Relaxed structures: P63/mmc Ti3SiC2(0001) on P6322 CaTa4O11(10-12)

12 cells of Ti3SiC2(0001) on 1 of CaTa4O11(10-12), with [11-20] along [1-210]; the film is strained by +2.4% and +1.1% in the plane and −1.2% along its normal. The learned potential PET-MAD placed the film on the substrate, for up to three pairs of terminations. DFT then relaxed up to 6 Å on each side of the interface, with the rest of the substrate held and the rest of the film rigid, and the same atoms of each slab alone.

The interface (48 C, 10 Ca, 110 O, 24 Si, 40 Ta and 72 Ti atoms), relaxed in r2SCAN+rVV10:
304
Lattice="6.2024 0 0 0 16.3126 0 0 0 50.4" pbc="T T F"
O 3.516 1.743 6.936
O 2.388 9.675 7.087
O 5.702 9.677 7.071
O 0.894 11.97 7.082
O 0.604 1.576 7.159
O 2.381 3.977 7.421
O 1.583 6.738 7.361
O 1.928 14.846 7.488
Ta 5.046 0.982 7.616
Ta 4.06 9.016 7.594
O 4.284 7.166 7.757
O 4.721 15.504 7.898
Ta 2.886 5.687 8.018
Ca 6.179 13.731 8.049
Ta 0.974 10.565 8.154
Ta 2.033 2.237 8.289
O 4.725 4.848 8.72
O 3.994 13.25 8.985
Ta 2.896 14.903 8.988
O 2.449 0.59 9.231
Ca 0.071 6.828 9.207
O 4.057 9.754 9.212
O 5.035 1.662 9.26
O 0.775 3.159 9.498
O 2.207 11.355 9.541
O 6.005 11.686 9.456
O 2.138 5.796 9.719
O 1.393 14.003 9.839
O 3.098 3.086 9.925
O 0.515 9.088 9.865
Ta 5.05 3.528 10.052
Ta 4.119 11.598 10.079
O 0.016 4.862 10.94
Ta 1.983 4.362 11.124
Ta 1.06 12.549 11.101
O 3.631 15.093 11.052
O 3.882 4.76 11.522
O 5.597 7.312 11.477
O 4.656 10.334 11.483
O 3.064 12.353 11.537
O 5.41 12.976 11.495
O 5.121 2.338 11.641
Ca 3.156 0.916 11.837
Ta 0.02 9.185 11.763
O 1 10.888 12.065
O 1.594 2.924 12.285
O 1.565 5.7 12.547
Ta 5.332 5.7 12.547
O 1.536 13.857 12.547
Ta 3.971 13.857 12.547
O 1.594 8.476 12.809
O 1 0.513 13.03
Ta 0 2.212 13.221
Ca 3.101 10.368 13.221
O 3.869 6.576 13.548
O 5.434 14.733 13.548
O 5.609 4.066 13.589
O 5.202 9.153 13.583
O 3.101 15.358 13.613
O 4.609 1.19 13.803
Ta 1.986 6.973 14.001
O 3.694 12.607 14.029
Ta 1.115 15.129 14.001
O 0 6.558 14.176
O 3.101 8.381 14.96
O 0.593 2.331 15.107
Ta 5.087 7.965 15.135
Ta 4.217 16.122 15.135
O 1.508 13.749 15.333
O 2.508 10.873 15.548
O 0 15.893 15.524
O 2.333 0.206 15.588
O 2.101 5.785 15.554
O 0.768 8.362 15.588
Ca 0 4.57 15.916
Ta 3.101 12.726 15.916
O 4.102 14.425 16.107
O 4.695 6.462 16.327
Ta 0.87 1.081 16.589
O 4.637 1.081 16.589
Ta 2.231 9.238 16.589
O 4.667 9.238 16.589
O 4.695 12.014 16.852
O 4.102 4.05 17.072
Ta 3.101 5.749 17.263
Ca 0 13.906 17.263
O 2.333 1.957 17.59
O 2.508 7.603 17.631
O 0.768 10.114 17.59
O 2.101 12.691 17.625
O 0 2.583 17.655
O 1.508 4.727 17.845
Ta 4.217 2.354 18.043
Ta 5.087 10.51 18.043
O 0.593 16.145 18.072
O 3.101 10.095 18.218
O 0 11.918 19.002
O 3.694 5.868 19.149
Ta 1.115 3.347 19.177
Ta 1.986 11.503 19.177
O 4.609 0.973 19.376
O 3.101 3.118 19.566
O 5.434 3.743 19.631
O 5.202 9.322 19.596
O 3.869 11.899 19.631
O 5.609 14.41 19.59
Ca 3.101 8.107 19.958
Ta 0 16.264 19.958
O 1 1.65 20.149
O 1.594 9.999 20.369
O 1.536 4.619 20.631
Ta 3.971 4.619 20.631
O 1.565 12.775 20.631
Ta 5.332 12.775 20.631
O 1.594 15.551 20.894
O 1.006 7.623 21.058
Ca 3.116 1.162 21.322
Ta 6.196 9.347 21.335
O 5.432 5.559 21.591
O 3.878 13.653 21.632
O 3.095 6.148 21.655
O 5.601 11.157 21.711
O 5.184 16.239 21.653
O 4.624 8.299 21.91
Ta 1.118 5.977 21.987
O 3.717 3.416 22.135
Ta 2.003 14.056 22.085
O 0.013 13.638 22.255
O 3.07 15.496 23.029
Ta 4.242 6.854 23.161
Ta 5.093 15.011 23.191
O 1.485 4.459 23.327
O 0.572 9.413 23.254
O 0.078 6.653 23.537
O 2.411 7.313 23.699
O 2.043 12.986 23.685
O 0.725 15.548 23.749
O 2.61 1.747 23.78
Ca 0.056 11.796 24.048
Ta 2.969 3.635 24.07
O 4.205 5.124 24.138
O 4.634 13.537 24.382
Ta 2.352 0.038 24.742
O 4.796 7.917 24.718
O 4.506 16.192 24.663
Ta 0.833 8.152 24.771
Ca 0.131 4.863 25.096
Ta 3.024 12.927 25.483
Ta 4.18 9.464 25.743
Ta 5.23 1.3 25.769
O 2.274 3.802 25.841
O 2.341 8.965 25.788
O 4.204 11.416 25.819
O 0.865 0.795 25.876
O 5.157 3.201 25.899
O 1.362 11.95 25.933
O 2.395 14.786 25.938
O 6.16 9.488 26.027
O 0.788 6.751 26.116
O 3.274 1.143 26.311
Ti 2.525 3.532 27.827
Ti 1.1 11.729 27.831
Ti 5.588 3.457 27.947
Ti 4.124 11.685 27.948
Ti 0.944 0.743 27.968
Ti 0.979 6.266 27.96
Ti 4.106 6.292 28
Ti 2.627 8.919 27.972
Ti 5.638 8.973 27.988
Ti 2.64 14.344 27.952
Ti 5.582 14.402 27.994
Ti 4.096 0.749 28.079
C 0.993 2.585 28.91
C 2.566 5.311 28.911
C 5.623 5.318 28.944
C 2.582 10.751 28.946
C 5.699 10.771 28.944
C 1.01 13.492 28.917
C 4.065 2.604 28.977
C 1.02 8.044 28.98
C 2.507 16.17 29.002
C 4.114 8.032 29.071
C 4.143 13.47 29.069
C 5.674 16.15 29.076
Ti 2.536 1.7 30.282
Ti 5.655 1.685 30.321
Ti 0.997 4.403 30.267
Ti 4.088 4.403 30.285
Ti 2.555 7.132 30.308
Ti 5.664 7.133 30.31
Ti 1.024 9.867 30.27
Ti 4.12 9.857 30.314
Ti 2.577 12.565 30.293
Ti 5.677 12.557 30.282
Ti 1.013 15.266 30.296
Ti 4.109 15.272 30.339
C 2.551 3.507 31.531
C 5.654 3.505 31.537
C 1.008 6.217 31.547
C 5.669 8.948 31.55
C 1.015 11.662 31.538
C 4.117 11.657 31.548
C 1.007 0.786 31.556
C 4.102 0.787 31.556
C 4.105 6.219 31.559
C 2.558 8.946 31.552
C 2.556 14.374 31.56
C 5.664 14.372 31.567
Ti 1.008 2.596 32.639
Ti 4.109 2.596 32.639
Ti 2.559 5.315 32.639
Ti 5.66 5.315 32.639
Ti 1.008 8.033 32.639
Ti 4.109 8.033 32.639
Ti 2.559 10.752 32.639
Ti 5.66 10.752 32.639
Ti 1.008 13.471 32.639
Ti 4.109 13.471 32.639
Ti 2.559 16.19 32.639
Ti 5.66 16.19 32.639
Si 2.558 1.681 34.638
Si 5.659 1.681 34.638
Si 1.008 4.4 34.638
Si 4.109 4.4 34.638
Si 2.558 7.119 34.638
Si 5.659 7.119 34.638
Si 1.008 9.838 34.638
Si 4.109 9.838 34.638
Si 2.558 12.557 34.638
Si 5.659 12.557 34.638
Si 1.008 15.275 34.638
Si 4.109 15.275 34.638
Ti 1.008 2.595 36.637
Ti 4.109 2.595 36.637
Ti 2.558 5.314 36.637
Ti 5.66 5.314 36.637
Ti 1.008 8.033 36.637
Ti 4.109 8.033 36.637
Ti 2.558 10.752 36.637
Ti 5.66 10.752 36.637
Ti 1.008 13.471 36.637
Ti 4.109 13.471 36.637
Ti 2.558 16.189 36.637
Ti 5.66 16.189 36.637
C 1.008 0.785 37.727
C 4.109 0.785 37.727
C 2.559 3.503 37.727
C 5.66 3.503 37.727
C 1.008 6.222 37.727
C 4.109 6.222 37.727
C 2.559 8.941 37.727
C 5.66 8.941 37.727
C 1.008 11.659 37.727
C 4.109 11.659 37.727
C 2.559 14.378 37.727
C 5.66 14.378 37.727
Ti 2.558 1.691 39.003
Ti 5.659 1.691 39.003
Ti 1.007 4.41 39.003
Ti 4.109 4.41 39.003
Ti 2.558 7.128 39.003
Ti 5.659 7.128 39.003
Ti 1.007 9.847 39.003
Ti 4.109 9.847 39.003
Ti 2.558 12.566 39.003
Ti 5.659 12.566 39.003
Ti 1.007 15.285 39.003
Ti 4.109 15.285 39.003
C 1.008 2.597 40.267
C 4.109 2.597 40.267
C 2.559 5.316 40.267
C 5.66 5.316 40.267
C 1.008 8.034 40.267
C 4.109 8.034 40.267
C 2.559 10.753 40.267
C 5.66 10.753 40.267
C 1.008 13.472 40.267
C 4.109 13.472 40.267
C 2.559 16.191 40.267
C 5.66 16.191 40.267
Ti 1.008 0.786 41.363
Ti 4.109 0.786 41.363
Ti 2.559 3.505 41.363
Ti 5.66 3.505 41.363
Ti 1.008 6.223 41.363
Ti 4.109 6.223 41.363
Ti 2.559 8.942 41.363
Ti 5.66 8.942 41.363
Ti 1.008 11.661 41.363
Ti 4.109 11.661 41.363
Ti 2.559 14.38 41.363
Ti 5.66 14.38 41.363
Si 2.564 1.706 43.495
Si 5.665 1.706 43.495
Si 1.013 4.424 43.495
Si 4.114 4.424 43.495
Si 2.564 7.143 43.495
Si 5.665 7.143 43.495
Si 1.013 9.862 43.495
Si 4.114 9.862 43.495
Si 2.564 12.581 43.495
Si 5.665 12.581 43.495
Si 1.013 15.299 43.495
Si 4.114 15.299 43.495

The strained slab of P63/mmc Ti3SiC2(0001) alone (48 C, 24 Si and 72 Ti atoms), relaxed in r2SCAN+rVV10:
144
Lattice="6.2024 0 0 0 16.3126 0 0 0 28.8" pbc="T T F"
Ti 1.017 0.81 6.621
Ti 4.118 0.81 6.621
Ti 2.567 3.529 6.621
Ti 5.669 3.529 6.621
Ti 1.017 6.248 6.621
Ti 4.118 6.248 6.621
Ti 2.567 8.967 6.621
Ti 5.669 8.967 6.621
Ti 1.017 11.685 6.621
Ti 4.118 11.685 6.621
Ti 2.567 14.404 6.621
Ti 5.669 14.404 6.621
C 1.017 2.619 7.618
C 4.118 2.619 7.618
C 2.567 5.338 7.618
C 5.669 5.338 7.618
C 1.017 8.057 7.618
C 4.118 8.057 7.618
C 2.567 10.776 7.618
C 5.669 10.776 7.618
C 1.017 13.495 7.618
C 4.118 13.495 7.618
C 2.567 16.213 7.618
C 5.669 16.213 7.618
Ti 2.568 1.715 8.948
Ti 5.669 1.715 8.948
Ti 1.017 4.433 8.949
Ti 4.118 4.434 8.949
Ti 2.567 7.152 8.948
Ti 5.669 7.152 8.949
Ti 1.017 9.871 8.949
Ti 4.118 9.871 8.949
Ti 2.567 12.59 8.949
Ti 5.669 12.59 8.949
Ti 1.017 15.309 8.949
Ti 4.118 15.309 8.949
C 1.017 0.809 10.203
C 4.118 0.809 10.203
C 2.568 3.528 10.203
C 5.669 3.528 10.203
C 1.017 6.246 10.203
C 4.118 6.246 10.203
C 2.568 8.965 10.203
C 5.669 8.965 10.203
C 1.017 11.684 10.203
C 4.118 11.684 10.203
C 2.568 14.403 10.203
C 5.669 14.403 10.203
Ti 1.017 2.621 11.287
Ti 4.118 2.621 11.287
Ti 2.568 5.339 11.287
Ti 5.669 5.339 11.287
Ti 1.017 8.058 11.287
Ti 4.118 8.058 11.287
Ti 2.568 10.777 11.287
Ti 5.669 10.777 11.287
Ti 1.017 13.496 11.287
Ti 4.118 13.496 11.287
Ti 2.568 16.214 11.287
Ti 5.669 16.214 11.287
Si 2.567 1.706 13.286
Si 5.668 1.706 13.286
Si 1.016 4.425 13.286
Si 4.118 4.425 13.286
Si 2.567 7.144 13.286
Si 5.668 7.144 13.286
Si 1.016 9.863 13.286
Si 4.118 9.863 13.286
Si 2.567 12.581 13.286
Si 5.668 12.581 13.286
Si 1.016 15.3 13.286
Si 4.118 15.3 13.286
Ti 1.017 2.62 15.285
Ti 4.118 2.62 15.285
Ti 2.567 5.339 15.285
Ti 5.669 5.339 15.285
Ti 1.017 8.058 15.285
Ti 4.118 8.058 15.285
Ti 2.567 10.777 15.285
Ti 5.669 10.777 15.285
Ti 1.017 13.495 15.285
Ti 4.118 13.495 15.285
Ti 2.567 16.214 15.285
Ti 5.669 16.214 15.285
C 1.017 0.809 16.375
C 4.118 0.809 16.375
C 2.567 3.528 16.375
C 5.669 3.528 16.375
C 1.017 6.247 16.375
C 4.118 6.247 16.375
C 2.567 8.966 16.375
C 5.669 8.966 16.375
C 1.017 11.684 16.375
C 4.118 11.684 16.375
C 2.567 14.403 16.375
C 5.669 14.403 16.375
Ti 2.567 1.716 17.651
Ti 5.668 1.716 17.651
Ti 1.016 4.434 17.651
Ti 4.117 4.434 17.651
Ti 2.567 7.153 17.651
Ti 5.668 7.153 17.651
Ti 1.016 9.872 17.651
Ti 4.117 9.872 17.651
Ti 2.567 12.591 17.651
Ti 5.668 12.591 17.651
Ti 1.016 15.309 17.651
Ti 4.117 15.309 17.651
C 1.017 2.622 18.915
C 4.118 2.622 18.915
C 2.568 5.34 18.915
C 5.669 5.34 18.915
C 1.017 8.059 18.915
C 4.118 8.059 18.915
C 2.568 10.778 18.915
C 5.669 10.778 18.915
C 1.017 13.497 18.915
C 4.118 13.497 18.915
C 2.568 16.215 18.915
C 5.669 16.215 18.915
Ti 1.017 0.81 20.011
Ti 4.118 0.81 20.011
Ti 2.567 3.529 20.011
Ti 5.669 3.529 20.011
Ti 1.017 6.248 20.011
Ti 4.118 6.248 20.011
Ti 2.567 8.967 20.011
Ti 5.669 8.967 20.011
Ti 1.017 11.686 20.011
Ti 4.118 11.686 20.011
Ti 2.567 14.404 20.011
Ti 5.669 14.404 20.011
Si 2.573 1.73 22.143
Si 5.674 1.73 22.143
Si 1.022 4.449 22.143
Si 4.123 4.449 22.143
Si 2.573 7.168 22.143
Si 5.674 7.168 22.143
Si 1.022 9.887 22.143
Si 4.123 9.887 22.143
Si 2.573 12.605 22.143
Si 5.674 12.605 22.143
Si 1.022 15.324 22.143
Si 4.123 15.324 22.143

The interface (48 C, 10 Ca, 110 O, 24 Si, 40 Ta and 72 Ti atoms), relaxed in r2SCAN+rVV10:
304
Lattice="6.2024 0 0 0 16.3126 0 0 0 50.4" pbc="T T F"
O 3.516 1.743 6.982
O 2.388 9.675 7.133
O 5.702 9.677 7.116
O 0.894 11.97 7.128
O 0.604 1.576 7.204
O 1.583 6.738 7.407
O 2.381 3.977 7.467
O 1.928 14.846 7.534
Ta 4.06 9.016 7.64
Ta 5.046 0.982 7.662
O 4.284 7.166 7.803
O 4.721 15.504 7.943
Ta 2.886 5.687 8.064
Ca 6.179 13.731 8.095
Ta 0.974 10.565 8.2
Ta 2.033 2.237 8.335
O 4.725 4.848 8.766
O 3.994 13.25 9.031
Ta 2.896 14.903 9.033
O 2.449 0.59 9.277
O 5.035 1.662 9.306
Ca 0.071 6.828 9.252
O 4.057 9.754 9.258
O 0.775 3.159 9.543
O 6.005 11.686 9.501
O 2.207 11.355 9.587
O 2.138 5.796 9.765
O 0.515 9.088 9.91
O 1.393 14.003 9.884
O 3.098 3.086 9.971
Ta 5.05 3.528 10.097
Ta 4.119 11.598 10.124
O 0.016 4.862 10.986
Ta 1.06 12.549 11.146
O 3.631 15.093 11.098
Ta 1.983 4.362 11.17
O 5.597 7.312 11.523
O 4.656 10.334 11.529
O 5.41 12.976 11.541
O 3.882 4.76 11.567
O 3.064 12.353 11.582
O 5.121 2.338 11.687
Ta 0.02 9.185 11.809
Ca 3.156 0.916 11.883
O 1 10.888 12.11
O 1.594 2.924 12.33
O 1.565 5.7 12.593
Ta 5.332 5.7 12.593
O 1.536 13.857 12.593
Ta 3.971 13.857 12.593
O 1.594 8.476 12.855
O 1 0.513 13.075
Ta 0 2.212 13.266
Ca 3.101 10.368 13.266
O 5.609 4.066 13.634
O 3.869 6.576 13.594
O 5.202 9.153 13.628
O 5.434 14.733 13.594
O 3.101 15.358 13.658
O 4.609 1.19 13.848
Ta 1.986 6.973 14.047
Ta 1.115 15.129 14.047
O 3.694 12.607 14.075
O 0 6.558 14.222
O 3.101 8.381 15.006
O 0.593 2.331 15.152
Ta 5.087 7.965 15.181
Ta 4.217 16.122 15.181
O 1.508 13.749 15.379
O 2.333 0.206 15.634
O 2.101 5.785 15.599
O 0.768 8.362 15.634
O 2.508 10.873 15.593
O 0 15.893 15.569
Ca 0 4.57 15.961
Ta 3.101 12.726 15.961
O 4.102 14.425 16.152
O 4.695 6.462 16.372
Ta 0.87 1.081 16.635
O 4.637 1.081 16.635
Ta 2.231 9.238 16.635
O 4.667 9.238 16.635
O 4.695 12.014 16.897
O 4.102 4.05 17.117
Ta 3.101 5.749 17.308
Ca 0 13.906 17.308
O 2.333 1.957 17.636
O 0.768 10.114 17.636
O 0 2.583 17.7
O 2.508 7.603 17.676
O 2.101 12.691 17.67
O 1.508 4.727 17.891
Ta 4.217 2.354 18.089
Ta 5.087 10.51 18.089
O 0.593 16.145 18.117
O 3.101 10.095 18.264
O 0 11.918 19.048
Ta 1.115 3.347 19.223
O 3.694 5.868 19.195
Ta 1.986 11.503 19.223
O 4.609 0.973 19.421
O 3.101 3.118 19.611
O 5.202 9.322 19.641
O 5.609 14.41 19.635
O 5.434 3.743 19.676
O 3.869 11.899 19.676
Ca 3.101 8.107 20.003
Ta 0 16.264 20.003
O 1 1.65 20.194
O 1.594 9.999 20.415
O 1.536 4.619 20.677
Ta 3.971 4.619 20.677
O 1.565 12.775 20.677
Ta 5.332 12.775 20.677
O 1.594 15.551 20.939
O 0.981 7.563 21.109
Ta 0.003 9.277 21.324
Ca 3.099 1.156 21.364
O 5.425 5.518 21.72
O 3.1 6.131 21.686
O 5.611 11.143 21.696
O 3.877 13.635 21.742
O 5.188 16.222 21.704
O 4.616 8.271 21.924
O 3.695 3.397 22.185
Ta 1.137 5.932 22.153
Ta 1.975 14.058 22.154
O 6.202 13.614 22.315
O 0.676 9.428 23.143
O 3.093 15.461 23.077
Ta 4.212 6.845 23.21
Ta 5.081 15.01 23.237
O 1.51 4.479 23.488
O 2.307 7.224 23.628
O 2.548 1.657 23.712
O 0.022 6.65 23.692
O 0.752 15.485 23.669
O 2.038 12.923 23.772
Ca 0.034 11.64 23.981
Ta 3.084 3.496 24.093
O 4.104 5.186 24.222
O 4.786 13.602 24.576
O 4.656 8.092 24.665
Ta 0.835 8.29 24.71
O 3.957 11.194 24.666
Ta 2.253 16.305 24.742
O 4.554 16.31 24.692
O 4.775 2.846 25.012
Ca 6.195 4.807 25.269
Ta 3.162 12.861 25.42
O 2.378 9.028 25.501
O 6.123 9.839 25.541
O 0.714 0.824 25.63
Ta 4.178 9.619 25.718
O 2.457 14.669 25.658
O 2.222 3.509 25.884
Ta 5.185 1.254 26
O 0.482 7.171 26.297
O 3.098 0.94 26.432
O 1.847 11.76 26.361
Si 1.999 3.525 27.554
Si 0.252 7.182 27.934
Si 1.111 11.619 27.863
Si 5.954 3.096 28.027
Si 4.913 11.1 28.037
Si 3.954 13.598 27.987
Si 2.916 0.814 28.09
Si 4.917 5.322 28.084
Si 2.512 5.748 28.056
Si 4.124 8.648 28.132
Si 5.166 16.012 28.131
Si 0.206 13.825 28.189
Ti 0.363 10.108 30.048
Ti 5.026 1.846 30.098
Ti 1.91 1.981 30.063
Ti 0.371 4.638 30.12
Ti 1.969 7.331 30.051
Ti 5.068 7.308 30.126
Ti 3.526 10.094 30.14
Ti 1.92 12.851 30.085
Ti 3.515 15.506 30.096
Ti 3.498 4.643 30.169
Ti 5.026 12.777 30.193
Ti 0.397 15.484 30.163
C 1.934 9.176 31.108
C 0.385 1.029 31.154
C 3.472 1.01 31.192
C 1.928 3.728 31.187
C 5.05 3.705 31.202
C 3.499 6.443 31.203
C 0.415 6.45 31.195
C 5.056 9.167 31.19
C 0.402 11.871 31.189
C 3.47 11.897 31.203
C 1.955 14.608 31.189
C 5.044 14.612 31.228
Ti 0.402 8.26 32.445
Ti 1.937 10.986 32.449
Ti 1.947 0.113 32.457
Ti 5.036 0.1 32.477
Ti 0.388 2.823 32.462
Ti 3.489 2.805 32.461
Ti 1.944 5.548 32.472
Ti 5.05 5.538 32.484
Ti 3.495 8.258 32.46
Ti 5.051 10.968 32.479
Ti 0.393 13.695 32.485
Ti 3.485 13.703 32.477
C 1.944 1.916 33.734
C 5.045 1.916 33.734
C 0.393 4.635 33.734
C 3.494 4.635 33.734
C 1.944 7.354 33.734
C 5.045 7.354 33.734
C 0.393 10.073 33.734
C 3.494 10.073 33.734
C 1.944 12.791 33.734
C 5.045 12.791 33.734
C 0.393 15.51 33.734
C 3.494 15.51 33.734
Ti 0.393 1.009 34.825
Ti 3.494 1.009 34.825
Ti 1.944 3.728 34.825
Ti 5.045 3.728 34.825
Ti 0.393 6.447 34.825
Ti 3.494 6.447 34.825
Ti 1.944 9.166 34.825
Ti 5.045 9.166 34.825
Ti 0.393 11.884 34.825
Ti 3.494 11.884 34.825
Ti 1.944 14.603 34.825
Ti 5.045 14.603 34.825
Si 1.943 0.097 36.824
Si 5.044 0.097 36.824
Si 0.392 2.816 36.824
Si 3.493 2.816 36.824
Si 1.943 5.535 36.824
Si 5.044 5.535 36.824
Si 0.392 8.253 36.824
Si 3.493 8.253 36.824
Si 1.943 10.972 36.824
Si 5.044 10.972 36.824
Si 0.392 13.691 36.824
Si 3.493 13.691 36.824
Ti 0.393 1.009 38.823
Ti 3.494 1.009 38.823
Ti 1.944 3.728 38.823
Ti 5.045 3.728 38.823
Ti 0.393 6.447 38.823
Ti 3.494 6.447 38.823
Ti 1.944 9.166 38.823
Ti 5.045 9.166 38.823
Ti 0.393 11.884 38.823
Ti 3.494 11.884 38.823
Ti 1.944 14.603 38.823
Ti 5.045 14.603 38.823
C 1.943 1.918 39.904
C 5.045 1.918 39.904
C 0.393 4.637 39.904
C 3.494 4.637 39.904
C 1.943 7.356 39.904
C 5.045 7.356 39.904
C 0.393 10.075 39.904
C 3.494 10.075 39.904
C 1.943 12.793 39.904
C 5.045 12.793 39.904
C 0.393 15.512 39.904
C 3.494 15.512 39.904
Ti 1.942 0.104 41.161
Ti 5.043 0.104 41.161
Ti 0.391 2.823 41.161
Ti 3.492 2.823 41.161
Ti 1.942 5.542 41.161
Ti 5.043 5.542 41.161
Ti 0.391 8.261 41.161
Ti 3.492 8.261 41.161
Ti 1.942 10.98 41.161
Ti 5.043 10.98 41.161
Ti 0.391 13.698 41.161
Ti 3.492 13.698 41.161
C 0.392 1.012 42.482
C 3.494 1.012 42.482
C 1.943 3.731 42.482
C 5.044 3.731 42.482
C 0.392 6.45 42.482
C 3.494 6.45 42.482
C 1.943 9.168 42.482
C 5.044 9.168 42.482
C 0.392 11.887 42.482
C 3.494 11.887 42.482
C 1.943 14.606 42.482
C 5.044 14.606 42.482
Ti 1.942 1.921 43.449
Ti 5.043 1.921 43.449
Ti 0.392 4.64 43.449
Ti 3.493 4.64 43.449
Ti 1.942 7.358 43.449
Ti 5.043 7.358 43.449
Ti 0.392 10.077 43.449
Ti 3.493 10.077 43.449
Ti 1.942 12.796 43.449
Ti 5.043 12.796 43.449
Ti 0.392 15.515 43.449
Ti 3.493 15.515 43.449

The strained slab of P63/mmc Ti3SiC2(0001) alone (48 C, 24 Si and 72 Ti atoms), relaxed in r2SCAN+rVV10:
144
Lattice="6.2024 0 0 0 16.3126 0 0 0 28.8" pbc="T T F"
Si 2.959 5.572 6.607
Si 5.267 14.318 6.636
Si 2.357 3.285 6.714
Si 0.228 7.618 6.737
Si 5.353 0.381 6.838
Si 4.857 11.142 6.761
Si 0.603 12.554 6.799
Si 3.36 12.957 6.798
Si 3.112 1.007 6.875
Si 0.018 3.128 6.871
Si 5.297 5.473 6.894
Si 4.43 8.809 6.9
Ti 1.966 7.301 8.87
Ti 0.354 10.065 8.883
Ti 0.358 15.506 8.921
Ti 3.559 15.533 8.901
Ti 1.944 1.92 9.005
Ti 5.077 1.879 8.972
Ti 0.423 4.571 9.009
Ti 3.535 4.607 8.996
Ti 5.074 7.287 8.996
Ti 3.537 10.068 8.98
Ti 1.967 12.749 8.997
Ti 5.057 12.753 8.991
C 1.949 9.12 9.928
C 1.968 14.589 9.937
C 0.404 0.975 10.037
C 0.444 6.422 10.028
C 3.507 6.41 10.028
C 5.064 9.152 10.031
C 5.07 14.591 10.027
C 3.509 0.983 10.057
C 1.975 3.699 10.071
C 5.082 3.696 10.059
C 0.404 11.841 10.051
C 3.508 11.86 10.078
Ti 1.966 0.075 11.3
Ti 5.061 0.073 11.312
Ti 0.415 2.79 11.333
Ti 3.522 2.783 11.326
Ti 1.974 5.527 11.312
Ti 5.078 5.516 11.332
Ti 0.421 8.236 11.287
Ti 3.504 8.228 11.307
Ti 1.953 10.942 11.3
Ti 5.069 10.949 11.32
Ti 0.415 13.677 11.316
Ti 3.523 13.685 11.313
C 1.967 1.889 12.578
C 5.068 1.889 12.578
C 0.416 4.608 12.578
C 3.517 4.608 12.578
C 1.967 7.326 12.578
C 5.068 7.326 12.578
C 0.416 10.045 12.578
C 3.517 10.045 12.578
C 1.967 12.764 12.578
C 5.068 12.764 12.578
C 0.416 15.483 12.578
C 3.517 15.483 12.578
Ti 0.416 0.982 13.669
Ti 3.517 0.982 13.669
Ti 1.967 3.701 13.669
Ti 5.068 3.701 13.669
Ti 0.416 6.419 13.669
Ti 3.517 6.419 13.669
Ti 1.967 9.138 13.669
Ti 5.068 9.138 13.669
Ti 0.416 11.857 13.669
Ti 3.517 11.857 13.669
Ti 1.967 14.576 13.669
Ti 5.068 14.576 13.669
Si 1.966 0.07 15.668
Si 5.067 0.07 15.668
Si 0.415 2.788 15.668
Si 3.517 2.788 15.668
Si 1.966 5.507 15.668
Si 5.067 5.507 15.668
Si 0.415 8.226 15.668
Si 3.517 8.226 15.668
Si 1.966 10.945 15.668
Si 5.067 10.945 15.668
Si 0.415 13.663 15.668
Si 3.517 13.663 15.668
Ti 0.416 0.982 17.667
Ti 3.517 0.982 17.667
Ti 1.967 3.701 17.667
Ti 5.068 3.701 17.667
Ti 0.416 6.419 17.667
Ti 3.517 6.419 17.667
Ti 1.967 9.138 17.667
Ti 5.068 9.138 17.667
Ti 0.416 11.857 17.667
Ti 3.517 11.857 17.667
Ti 1.967 14.576 17.667
Ti 5.068 14.576 17.667
C 1.967 1.891 18.748
C 5.068 1.891 18.748
C 0.416 4.609 18.748
C 3.517 4.609 18.748
C 1.967 7.328 18.748
C 5.068 7.328 18.748
C 0.416 10.047 18.748
C 3.517 10.047 18.748
C 1.967 12.766 18.748
C 5.068 12.766 18.748
C 0.416 15.485 18.748
C 3.517 15.485 18.748
Ti 1.965 0.077 20.005
Ti 5.066 0.077 20.005
Ti 0.414 2.796 20.005
Ti 3.516 2.796 20.005
Ti 1.965 5.515 20.005
Ti 5.066 5.515 20.005
Ti 0.414 8.233 20.005
Ti 3.516 8.233 20.005
Ti 1.965 10.952 20.005
Ti 5.066 10.952 20.005
Ti 0.414 13.671 20.005
Ti 3.516 13.671 20.005
C 0.416 0.985 21.326
C 3.517 0.985 21.326
C 1.966 3.703 21.326
C 5.067 3.703 21.326
C 0.416 6.422 21.326
C 3.517 6.422 21.326
C 1.966 9.141 21.326
C 5.067 9.141 21.326
C 0.416 11.86 21.326
C 3.517 11.86 21.326
C 1.966 14.579 21.326
C 5.067 14.579 21.326
Ti 1.965 1.893 22.293
Ti 5.067 1.893 22.293
Ti 0.415 4.612 22.293
Ti 3.516 4.612 22.293
Ti 1.965 7.331 22.293
Ti 5.067 7.331 22.293
Ti 0.415 10.05 22.293
Ti 3.516 10.05 22.293
Ti 1.965 12.768 22.293
Ti 5.067 12.768 22.293
Ti 0.415 15.487 22.293
Ti 3.516 15.487 22.293
